Relaxed structures from a DFT study of interstitial C at the coincidence interface of tetragonal MoSi2(110) with N-terminated TiN(111)

They can include metastable forms and reference structures, such as a clean host or a free molecule. Learned potentials proposed many of the starting structures, and made any amorphous part.

A slab (CMo26N36Si52Ti27, net moment 1 μB), relaxed in r2SCAN with the first 30 atoms held:
142
Lattice="9.0347 0 0 4.4959 7.8367 0 0 0 35.65" pbc="T T F"
Ti 1.481 0.875 12.351
Ti 4.508 0.895 12.445
Ti 7.517 0.874 12.396
Ti 2.994 3.488 12.399
Ti 5.972 3.499 12.375
Ti 9.009 3.476 12.351
Ti 4.486 6.066 12.375
Ti 10.533 6.091 12.445
Ti 7.482 6.087 12.453
N 2.892 0.066 13.424
N 4.514 2.606 13.414
N 9.011 5.101 13.424
N 6.029 5.245 13.409
N 12.02 5.245 13.414
N 6.098 0.053 13.511
N 10.524 2.616 13.512
N 0.005 0.003 13.567
N 7.52 2.629 13.567
Mo 9.047 1.76 15.047
Si 2.433 0.372 15.161
Si 6.674 0.386 15.235
Si 2.192 3.023 15.203
Si 6.799 3.035 15.232
Si 9.047 4.551 15.161
Si 4.495 7.013 15.232
Mo 4.515 1.828 15.449
Mo 11.346 5.633 15.449
Mo 6.718 5.645 15.455
Si 4.536 4.381 15.595
Si 8.975 6.952 15.67
C 7.507 7.817 5.053
N 3.003 0.006 6.247
N 1.51 2.603 6.52
N 4.479 2.602 6.521
N 7.511 2.613 6.508
N 9.013 5.25 6.521
N 12.021 5.227 6.486
N 5.998 5.251 6.52
N 4.506 7.826 6.521
N 10.49 7.826 6.522
Ti 6.006 1.741 7.268
Ti 9.016 1.741 7.254
Ti 4.487 4.359 7.257
Ti 7.505 4.351 7.264
Ti 10.525 4.359 7.256
Ti 12.015 6.957 7.258
Ti 2.995 1.887 7.408
Ti 5.871 6.894 7.41
Ti 9.128 6.892 7.412
N 2.993 3.482 8.733
N 4.494 6.099 8.731
N 10.508 6.104 8.741
N 1.517 0.861 8.756
N 4.489 0.858 8.758
N 7.512 0.875 8.782
N 6.006 3.486 8.772
N 9.012 3.49 8.781
N 7.51 6.127 8.75
Ti 3.007 0.008 9.908
Ti 9.016 0.031 9.93
Ti 4.527 2.608 9.939
Ti 7.509 2.612 9.898
Ti 10.497 2.606 9.922
Ti 6.029 5.219 9.93
Ti 8.994 5.221 9.937
Ti 12.028 5.23 9.9
Ti 6.015 0.029 9.953
N 6.015 1.746 11.149
N 9.011 1.742 11.14
N 2.995 1.751 11.126
N 7.51 4.355 11.132
N 10.525 4.359 11.125
N 5.994 6.969 11.123
N 12.017 6.968 11.138
N 4.487 4.361 11.152
N 9.011 6.971 11.155
Si 10.126 2.385 17.499
Si 3.378 1.128 17.615
Si 7.934 1.115 17.556
Si 5.643 2.395 17.616
Mo 7.901 3.698 17.588
Si 10.174 4.994 17.614
Si 12.4 6.328 17.616
Mo 5.619 7.638 17.589
Mo 3.366 3.703 17.667
Si 5.654 5.028 17.67
Si 7.863 6.307 17.71
Mo 10.166 7.641 17.658
Si 2.242 0.445 19.867
Si 6.775 0.444 19.89
Mo 4.518 1.745 19.889
Mo 9.035 1.752 19.866
Si 2.259 3.061 19.883
Si 6.79 3.063 19.857
Si 4.484 4.35 19.889
Si 9.014 4.348 19.867
Mo 6.76 5.669 19.892
Mo 11.276 5.676 19.887
Si 4.517 6.991 19.859
Si 9.037 6.988 19.901
Si 3.398 1.108 22.144
Si 7.917 1.106 22.121
Si 5.632 2.401 22.143
Si 10.152 2.398 22.141
Mo 3.382 3.711 22.144
Mo 7.894 3.712 22.131
Si 10.166 5.023 22.138
Si 12.4 6.314 22.135
Mo 5.631 7.627 22.137
Mo 10.146 7.63 22.148
Si 5.643 5.02 22.17
Si 7.873 6.314 22.165
Si 2.267 0.436 24.423
Si 6.777 0.445 24.413
Mo 4.51 1.768 24.402
Mo 9.028 1.76 24.364
Si 2.273 3.07 24.437
Si 6.765 3.067 24.403
Si 8.997 4.35 24.38
Mo 6.764 5.665 24.432
Mo 11.287 5.657 24.397
Si 4.519 6.981 24.379
Si 9.036 6.991 24.414
Si 4.497 4.362 24.473
Si 10.064 5.106 26.538
Si 10.141 2.29 26.556
Mo 7.922 3.697 26.611
Si 12.471 6.351 26.62
Mo 5.635 7.615 26.567
Mo 10.198 7.623 26.569
Si 3.546 1.062 26.707
Si 7.921 1.097 26.677
Si 5.644 2.41 26.656
Mo 3.339 3.751 26.739
Si 7.896 6.391 26.794
Si 5.643 5.015 26.902
Mo 9.809 3.693 28.551
Si 11.117 5.814 28.617
Mo 2.207 1.603 28.662
Si 7.641 4.936 28.84
Si 6.436 6.864 28.82
Si 3.274 3.784 29.266

A slab (CMo26N36Si52Ti27, net moment 0.8 μB), relaxed in r2SCAN with the first 30 atoms held:
142
Lattice="9.0347 0 0 4.4959 7.8367 0 0 0 35.65" pbc="T T F"
Ti 1.481 0.875 12.351
Ti 4.508 0.895 12.445
Ti 7.517 0.874 12.396
Ti 2.994 3.488 12.399
Ti 5.972 3.499 12.375
Ti 9.009 3.476 12.351
Ti 4.486 6.066 12.375
Ti 10.533 6.091 12.445
Ti 7.482 6.087 12.453
N 2.892 0.066 13.424
N 4.514 2.606 13.414
N 9.011 5.101 13.424
N 6.029 5.245 13.409
N 12.02 5.245 13.414
N 6.098 0.053 13.511
N 10.524 2.616 13.512
N 0.005 0.003 13.567
N 7.52 2.629 13.567
Mo 9.047 1.76 15.047
Si 2.433 0.372 15.161
Si 6.674 0.386 15.235
Si 2.192 3.023 15.203
Si 6.799 3.035 15.232
Si 9.047 4.551 15.161
Si 4.495 7.013 15.232
Mo 4.515 1.828 15.449
Mo 11.346 5.633 15.449
Mo 6.718 5.645 15.455
Si 4.536 4.381 15.595
Si 8.975 6.952 15.67
N 2.998 0.001 6.501
N 6.01 0.002 6.505
N 9.02 0.001 6.502
N 4.497 2.613 6.504
N 7.507 2.613 6.502
N 10.519 2.613 6.5
N 5.995 5.226 6.502
N 9.007 5.226 6.501
N 12.018 5.227 6.504
Ti 2.991 1.741 7.242
Ti 6 1.741 7.247
Ti 9.014 1.741 7.234
Ti 4.49 4.354 7.247
Ti 7.501 4.354 7.242
Ti 10.512 4.355 7.242
Ti 5.989 6.966 7.242
Ti 9 6.966 7.247
Ti 12.01 6.965 7.247
N 1.497 0.873 8.787
N 4.506 0.868 8.789
N 7.514 0.873 8.792
N 2.989 3.485 8.783
N 6.004 3.486 8.78
N 9.016 3.49 8.787
N 4.491 6.099 8.78
N 7.51 6.104 8.783
N 10.509 6.103 8.789
Ti 3.012 0.008 9.9
Ti 6.017 0.006 9.92
Ti 9.022 0 9.893
Ti 4.508 2.617 9.909
Ti 7.507 2.615 9.893
Ti 10.534 2.622 9.878
Ti 6.01 5.234 9.899
Ti 9.019 5.235 9.899
Ti 12.027 5.234 9.91
N 2.994 1.747 11.124
N 6.013 1.745 11.138
N 9.014 1.742 11.129
N 7.512 4.358 11.121
N 10.519 4.354 11.124
N 5.997 6.973 11.121
N 12.019 6.974 11.139
N 4.494 4.357 11.151
N 9.01 6.972 11.155
Si 10.125 2.385 17.498
Si 3.378 1.129 17.614
Si 7.934 1.116 17.557
Si 5.643 2.397 17.616
Mo 7.901 3.699 17.59
Si 10.173 4.995 17.614
Si 12.399 6.328 17.616
Mo 5.618 7.639 17.589
Mo 3.365 3.703 17.666
Si 5.655 5.029 17.669
Si 7.862 6.307 17.709
Mo 10.165 7.642 17.659
Si 2.242 0.446 19.864
Si 6.776 0.446 19.89
Mo 4.519 1.746 19.889
Mo 9.034 1.754 19.866
Si 2.257 3.062 19.881
Si 6.79 3.064 19.858
Si 9.014 4.349 19.869
Si 4.483 4.351 19.888
Mo 6.76 5.669 19.893
Mo 11.275 5.677 19.89
Si 4.515 6.992 19.857
Si 9.038 6.989 19.9
Si 3.401 1.11 22.139
Si 7.92 1.108 22.124
Si 5.631 2.404 22.142
Si 10.148 2.399 22.14
Mo 3.38 3.714 22.144
Mo 7.895 3.709 22.139
Si 10.163 5.023 22.146
Si 12.395 6.314 22.136
Mo 5.628 7.63 22.132
Si 5.646 5.021 22.166
Si 7.876 6.315 22.158
Mo 10.149 7.633 22.154
Si 2.269 0.435 24.395
Si 6.779 0.446 24.415
Mo 4.505 1.773 24.402
Mo 9.034 1.751 24.38
Si 2.264 3.071 24.424
Si 6.771 3.065 24.41
Si 4.494 4.372 24.445
Si 8.997 4.355 24.411
Mo 6.769 5.666 24.41
Mo 11.28 5.659 24.416
Si 4.526 6.976 24.366
Si 9.029 6.988 24.412
Si 3.482 1.031 26.634
Si 10.156 2.345 26.574
Mo 7.871 3.682 26.615
Si 10.052 5.121 26.609
Si 12.479 6.32 26.618
Mo 5.689 7.597 26.556
Mo 10.227 7.682 26.577
Si 8.095 0.943 26.712
Si 5.501 2.606 26.651
Mo 3.327 3.747 26.729
Si 5.683 5.067 26.824
Si 7.943 6.371 26.807
C 6.687 1.629 27.553
Mo 9.943 3.688 28.649
Mo 2.254 1.569 28.663
Si 11.321 5.72 28.66
Si 7.724 4.926 28.847
Si 6.496 6.841 28.846
Si 3.433 3.639 29.243

A slab (CMo26N36Si52Ti27), relaxed in r2SCAN with the first 30 atoms held:
142
Lattice="9.0347 0 0 4.4959 7.8367 0 0 0 35.65" pbc="T T F"
Ti 1.481 0.875 12.351
Ti 4.508 0.895 12.445
Ti 7.517 0.874 12.396
Ti 2.994 3.488 12.399
Ti 5.972 3.499 12.375
Ti 9.009 3.476 12.351
Ti 4.486 6.066 12.375
Ti 10.533 6.091 12.445
Ti 7.482 6.087 12.453
N 2.892 0.066 13.424
N 4.514 2.606 13.414
N 9.011 5.101 13.424
N 6.029 5.245 13.409
N 12.02 5.245 13.414
N 6.098 0.053 13.511
N 10.524 2.616 13.512
N 0.005 0.003 13.567
N 7.52 2.629 13.567
Mo 9.047 1.76 15.047
Si 2.433 0.372 15.161
Si 6.674 0.386 15.235
Si 2.192 3.023 15.203
Si 6.799 3.035 15.232
Si 9.047 4.551 15.161
Si 4.495 7.013 15.232
Mo 4.515 1.828 15.449
Mo 11.346 5.633 15.449
Mo 6.718 5.645 15.455
Si 4.536 4.381 15.595
Si 8.975 6.952 15.67
N 2.998 0.002 6.501
N 6.01 0.002 6.505
N 9.02 0.001 6.502
N 4.497 2.613 6.504
N 7.507 2.613 6.502
N 10.519 2.613 6.5
N 5.995 5.226 6.502
N 9.007 5.226 6.501
N 12.018 5.227 6.504
Ti 2.991 1.741 7.241
Ti 6 1.741 7.247
Ti 9.014 1.741 7.234
Ti 4.49 4.354 7.247
Ti 7.501 4.354 7.242
Ti 10.512 4.355 7.242
Ti 5.989 6.966 7.242
Ti 9 6.966 7.247
Ti 12.01 6.965 7.247
N 1.497 0.873 8.787
N 4.506 0.868 8.789
N 7.514 0.873 8.792
N 2.989 3.485 8.783
N 6.004 3.486 8.78
N 9.016 3.491 8.787
N 4.491 6.099 8.78
N 7.51 6.104 8.783
N 10.509 6.103 8.789
Ti 3.012 0.008 9.899
Ti 6.017 0.006 9.92
Ti 9.022 0 9.893
Ti 4.508 2.617 9.909
Ti 7.507 2.615 9.893
Ti 10.534 2.622 9.878
Ti 6.01 5.234 9.899
Ti 9.019 5.235 9.899
Ti 12.027 5.234 9.91
N 2.994 1.747 11.124
N 6.013 1.745 11.138
N 9.014 1.742 11.129
N 7.511 4.358 11.121
N 10.519 4.354 11.124
N 5.997 6.973 11.121
N 12.019 6.974 11.138
N 4.494 4.357 11.151
N 9.01 6.972 11.155
Si 10.125 2.385 17.498
Si 3.379 1.129 17.614
Si 7.934 1.116 17.556
Si 5.642 2.396 17.616
Mo 7.9 3.698 17.592
Si 10.174 4.995 17.614
Si 12.399 6.328 17.616
Mo 5.618 7.639 17.592
Mo 3.365 3.702 17.668
Si 5.654 5.029 17.667
Si 7.862 6.307 17.708
Mo 10.165 7.642 17.66
Si 2.24 0.446 19.866
Si 6.774 0.444 19.891
Mo 4.518 1.745 19.893
Mo 9.034 1.754 19.871
Si 2.257 3.062 19.882
Si 6.79 3.064 19.856
Si 4.481 4.35 19.887
Si 9.014 4.349 19.868
Mo 6.76 5.669 19.893
Mo 11.276 5.677 19.891
Si 4.516 6.992 19.857
Si 9.039 6.989 19.896
Si 3.398 1.106 22.144
Si 7.92 1.11 22.119
Si 5.627 2.401 22.138
Si 10.15 2.4 22.143
Mo 7.895 3.715 22.139
Si 10.169 5.025 22.145
Si 7.876 6.317 22.143
Si 12.4 6.316 22.135
Mo 5.628 7.629 22.14
Mo 3.375 3.715 22.15
Si 5.641 5.023 22.165
Mo 10.15 7.624 22.157
Si 2.266 0.43 24.412
Si 6.777 0.458 24.397
Mo 4.507 1.753 24.402
Mo 9.035 1.763 24.38
Si 6.771 3.046 24.392
Si 2.276 3.063 24.447
Si 4.48 4.35 24.445
Si 8.998 4.372 24.396
Mo 6.751 5.657 24.41
Mo 11.302 5.673 24.447
Si 4.505 6.989 24.393
Si 9.028 6.982 24.417
Si 10.117 2.391 26.568
Mo 7.885 3.718 26.599
Si 5.702 4.78 26.591
Si 10.145 5.047 26.596
Mo 10.138 7.633 26.601
Mo 5.614 7.657 26.561
Si 3.487 1.059 26.684
Si 7.898 1.17 26.69
Si 5.634 2.345 26.695
Si 12.332 6.531 26.707
Mo 3.382 3.674 26.759
Si 7.862 6.383 26.781
C 4.687 5.84 27.706
Mo 2.048 1.385 28.553
Mo 9.871 3.736 28.627
Si 9.909 6.235 28.663
Si 7.676 5.034 28.804
Si 5.905 6.627 28.944
Si 3.21 3.402 29.249

A slab (CMo26N36Si52Ti27, net moment 1.1 μB), relaxed in r2SCAN with the first 30 atoms held:
142
Lattice="9.0347 0 0 4.4959 7.8367 0 0 0 35.65" pbc="T T F"
Ti 1.481 0.875 12.351
Ti 4.508 0.895 12.445
Ti 7.517 0.874 12.396
Ti 2.994 3.488 12.399
Ti 5.972 3.499 12.375
Ti 9.009 3.476 12.351
Ti 4.486 6.066 12.375
Ti 10.533 6.091 12.445
Ti 7.482 6.087 12.453
N 2.892 0.066 13.424
N 4.514 2.606 13.414
N 9.011 5.101 13.424
N 6.029 5.245 13.409
N 12.02 5.245 13.414
N 6.098 0.053 13.511
N 10.524 2.616 13.512
N 0.005 0.003 13.567
N 7.52 2.629 13.567
Mo 9.047 1.76 15.047
Si 2.433 0.372 15.161
Si 6.674 0.386 15.235
Si 2.192 3.023 15.203
Si 6.799 3.035 15.232
Si 9.047 4.551 15.161
Si 4.495 7.013 15.232
Mo 4.515 1.828 15.449
Mo 11.346 5.633 15.449
Mo 6.718 5.645 15.455
Si 4.536 4.381 15.595
Si 8.975 6.952 15.67
N 2.998 0.001 6.501
N 6.01 0.002 6.505
N 9.02 0.001 6.502
N 4.497 2.613 6.504
N 7.507 2.613 6.502
N 10.519 2.613 6.5
N 5.995 5.226 6.502
N 9.007 5.226 6.501
N 12.018 5.227 6.504
Ti 2.991 1.741 7.241
Ti 6 1.741 7.247
Ti 9.014 1.741 7.234
Ti 4.49 4.354 7.247
Ti 7.501 4.354 7.242
Ti 10.512 4.355 7.241
Ti 5.989 6.966 7.242
Ti 9 6.966 7.247
Ti 12.01 6.965 7.247
N 1.497 0.873 8.787
N 4.506 0.868 8.789
N 7.514 0.873 8.792
N 2.989 3.485 8.782
N 6.004 3.486 8.78
N 9.016 3.49 8.787
N 4.491 6.099 8.78
N 7.51 6.103 8.783
N 10.509 6.103 8.789
Ti 3.012 0.008 9.9
Ti 6.017 0.006 9.921
Ti 9.022 0 9.893
Ti 4.508 2.616 9.909
Ti 7.507 2.615 9.893
Ti 10.533 2.622 9.878
Ti 6.01 5.234 9.898
Ti 9.019 5.235 9.9
Ti 12.026 5.234 9.909
N 2.994 1.748 11.124
N 6.013 1.745 11.138
N 9.014 1.741 11.128
N 7.511 4.358 11.121
N 10.519 4.354 11.124
N 5.997 6.973 11.121
N 12.019 6.974 11.138
N 4.494 4.357 11.15
N 9.01 6.972 11.154
Si 10.126 2.385 17.501
Si 3.378 1.128 17.615
Si 7.934 1.115 17.561
Si 5.643 2.396 17.617
Mo 7.901 3.698 17.586
Si 10.173 4.994 17.615
Si 12.401 6.328 17.617
Mo 5.619 7.639 17.586
Mo 3.365 3.702 17.664
Si 5.654 5.028 17.67
Si 7.863 6.307 17.711
Mo 10.166 7.641 17.657
Si 2.242 0.444 19.869
Si 6.774 0.444 19.894
Mo 4.518 1.745 19.886
Mo 9.034 1.752 19.863
Si 2.258 3.06 19.882
Si 6.789 3.063 19.858
Si 9.014 4.349 19.868
Si 4.485 4.35 19.889
Mo 6.761 5.669 19.89
Mo 11.276 5.675 19.885
Si 4.516 6.99 19.86
Si 9.036 6.987 19.903
Si 3.398 1.105 22.144
Si 7.917 1.104 22.128
Si 5.635 2.401 22.145
Si 10.151 2.397 22.136
Mo 3.384 3.711 22.139
Mo 7.894 3.71 22.127
Si 10.164 5.023 22.139
Si 12.401 6.315 22.137
Mo 5.63 7.626 22.131
Mo 10.144 7.629 22.146
Si 5.646 5.021 22.17
Si 7.874 6.314 22.174
Si 2.269 0.439 24.419
Si 6.769 0.439 24.419
Mo 4.513 1.767 24.394
Mo 9.03 1.759 24.364
Si 2.262 3.064 24.417
Si 6.771 3.069 24.411
Si 8.996 4.351 24.378
Mo 6.769 5.671 24.422
Mo 11.284 5.665 24.388
Si 4.527 6.982 24.385
Si 9.026 6.988 24.435
Si 4.497 4.365 24.459
Si 10.067 5.112 26.522
Si 10.154 2.275 26.589
Si 5.64 2.395 26.643
Mo 7.944 3.673 26.615
Si 12.498 6.345 26.6
Mo 5.641 7.638 26.57
Mo 10.188 7.609 26.592
Si 3.503 1.039 26.666
Si 7.91 1.081 26.663
Mo 3.325 3.734 26.656
Si 7.848 6.318 26.896
Si 5.585 4.956 27.039
Mo 9.842 3.724 28.564
Si 11.17 5.846 28.587
Mo 2.409 1.888 28.723
Si 6.218 6.839 28.849
Si 7.436 4.613 28.981
C 5.586 5.009 29.036
Si 3.867 4.129 29.118

A slab (CMo26N36Si52Ti27, net moment 2.2 μB), relaxed in r2SCAN with the first 30 atoms held:
142
Lattice="9.0347 0 0 4.4959 7.8367 0 0 0 35.65" pbc="T T F"
Ti 1.481 0.875 12.351
Ti 4.508 0.895 12.445
Ti 7.517 0.874 12.396
Ti 2.994 3.488 12.399
Ti 5.972 3.499 12.375
Ti 9.009 3.476 12.351
Ti 4.486 6.066 12.375
Ti 10.533 6.091 12.445
Ti 7.482 6.087 12.453
N 2.892 0.066 13.424
N 4.514 2.606 13.414
N 9.011 5.101 13.424
N 6.029 5.245 13.409
N 12.02 5.245 13.414
N 6.098 0.053 13.511
N 10.524 2.616 13.512
N 0.005 0.003 13.567
N 7.52 2.629 13.567
Mo 9.047 1.76 15.047
Si 2.433 0.372 15.161
Si 6.674 0.386 15.235
Si 2.192 3.023 15.203
Si 6.799 3.035 15.232
Si 9.047 4.551 15.161
Si 4.495 7.013 15.232
Mo 4.515 1.828 15.449
Mo 11.346 5.633 15.449
Mo 6.718 5.645 15.455
Si 4.536 4.381 15.595
Si 8.975 6.952 15.67
N 2.998 0.001 6.501
N 6.01 0.002 6.505
N 9.02 0.001 6.502
N 4.497 2.613 6.504
N 7.507 2.613 6.502
N 10.519 2.613 6.5
N 5.995 5.226 6.502
N 9.007 5.226 6.501
N 12.018 5.227 6.504
Ti 2.991 1.741 7.242
Ti 6 1.741 7.247
Ti 9.014 1.741 7.234
Ti 4.49 4.354 7.247
Ti 7.501 4.354 7.242
Ti 10.512 4.355 7.242
Ti 5.989 6.966 7.242
Ti 9 6.966 7.247
Ti 12.01 6.965 7.247
N 1.497 0.873 8.787
N 4.506 0.868 8.789
N 7.514 0.873 8.792
N 2.989 3.485 8.782
N 6.004 3.486 8.78
N 9.016 3.49 8.787
N 4.491 6.099 8.78
N 7.51 6.104 8.783
N 10.509 6.103 8.789
Ti 3.012 0.008 9.9
Ti 6.017 0.006 9.92
Ti 9.022 0 9.893
Ti 4.508 2.617 9.909
Ti 7.507 2.615 9.893
Ti 10.534 2.622 9.878
Ti 6.01 5.234 9.899
Ti 9.019 5.235 9.899
Ti 12.027 5.234 9.91
N 2.994 1.748 11.124
N 6.013 1.745 11.139
N 9.014 1.741 11.129
N 7.512 4.358 11.121
N 10.519 4.354 11.124
N 5.997 6.973 11.121
N 12.019 6.974 11.139
N 4.494 4.357 11.151
N 9.01 6.972 11.154
Si 10.125 2.385 17.5
Si 3.378 1.129 17.614
Si 7.934 1.116 17.559
Si 5.643 2.396 17.616
Mo 7.9 3.698 17.589
Si 10.173 4.994 17.614
Si 12.4 6.328 17.616
Mo 5.618 7.639 17.589
Mo 3.364 3.702 17.666
Si 5.654 5.028 17.668
Si 7.862 6.307 17.708
Mo 10.166 7.641 17.659
Si 2.241 0.446 19.868
Si 6.776 0.446 19.892
Mo 4.517 1.747 19.888
Mo 9.034 1.753 19.869
Si 2.255 3.06 19.881
Si 6.79 3.064 19.858
Si 4.482 4.349 19.887
Si 9.014 4.348 19.871
Mo 6.759 5.67 19.891
Mo 11.276 5.675 19.889
Si 4.516 6.993 19.858
Si 9.038 6.989 19.896
Si 3.395 1.108 22.144
Si 7.925 1.114 22.135
Si 5.633 2.403 22.139
Si 10.15 2.399 22.148
Mo 3.379 3.707 22.141
Mo 7.895 3.714 22.14
Si 10.163 5.019 22.143
Si 7.875 6.314 22.144
Si 12.399 6.315 22.131
Mo 5.632 7.627 22.142
Mo 10.146 7.634 22.142
Si 5.642 5.02 22.162
Si 2.253 0.44 24.428
Si 6.797 0.449 24.383
Mo 4.517 1.762 24.399
Mo 9.036 1.766 24.402
Si 6.774 3.07 24.428
Si 4.488 4.359 24.423
Si 8.988 4.35 24.423
Mo 6.748 5.655 24.426
Mo 11.275 5.674 24.385
Si 4.51 6.994 24.391
Si 9.028 6.976 24.384
Si 2.247 3.056 24.451
Mo 10.185 7.601 26.543
Si 3.501 1.026 26.637
Si 5.773 2.209 26.621
Mo 3.355 3.738 26.615
Si 10.139 5.026 26.573
Si 12.393 6.347 26.635
Mo 5.655 7.622 26.613
Si 7.964 1.079 26.711
Mo 7.889 3.705 26.674
Si 5.525 5.198 26.662
Si 7.92 6.334 26.723
Si 10.091 2.362 26.757
C 5.485 3.678 27.706
Si 10.366 6.318 28.626
Mo 2.461 1.648 28.694
Mo 10.25 3.907 28.754
Si 6.667 6.973 28.836
Si 8.079 5.1 28.891
Si 4.194 3.26 28.986
